Computed properties of CsRb3H4Po4 (Imm2)

CsRb3H4Po4 was modelled from RbHPo (Amm2; itself a constructed crystal) by replacing 25% of the Rb by Cs in an ordered pattern.

How was it computed?
Structure relaxed by r2SCAN in our DFT code. Also run on that structure: r2SCAN+SOC (our DFT code). Relaxed separately: PBEsol (our DFT code).

Computing times, on virtual CPUs of a shared Intel Xeon server
Method | k-points | One run
r2SCAN (our DFT code) | 5×5×5 | 4 min on 2 CPUs
r2SCAN (VASP) | 5×5×5 | not given
PBEsol (our DFT code) | 5×5×5 | 3 min on 2 CPUs
TASK (VASP) | 5×5×5 | not given
r2SCAN+SOC (our DFT code) | 5×5×5 | 9.8 min on 4 CPUs
HSE06 (our DFT code) | 3×3×3 | 5.4 min on 4 CPUs
One run is the wall time to compute the 12-atom cell from scratch, at fixed geometry with those k-points, plus any analysis of its bands, orbitals and charges, which differs between methods.

Spin-orbit coupling splits the 6p bands of Po by 2 eV or more, so the gaps, masses and densities of states of a method without it are rough. The density of states is a broadened average over interpolated bands, and can be 20% or more from the value at the Fermi level itself.

What does the calculation predict?
Property | Method and value
Formation energy (eV/atom) | r2SCAN gives −0.604, PBEsol gives −0.479
Volume per atom (Å³) | r2SCAN gives 35.05, PBEsol gives 33.37
Density of states within 0.4 eV of E_F (states/eV per atom) | r2SCAN gives 0.44, PBEsol gives 0.43, r2SCAN+SOC gives 0.29

It has no band gap in r2SCAN, and the states at the Fermi level are mainly Po p.

Where are the atoms?
The crystal is orthorhombic (Imm2). Its primitive cell in extended XYZ format, in Å:
12
Lattice="0 -6.1596 0 6.4936 -3.0798 5.2573 -6.4936 3.0798 5.2573" pbc="T T T"
H 0 -0.376 7.279
H 0 -3.456 2.099
H 0 -5.784 7.279
H 0 -2.704 2.099
Cs 0 0 10.475
Rb 0 -3.08 5.193
Rb 3.269 -6.16 7.012
Rb -3.269 0 7.012
Po 1.625 -6.16 3.567
Po 1.631 -3.08 8.65
Po -1.631 -3.08 8.65
Po -1.625 0 3.567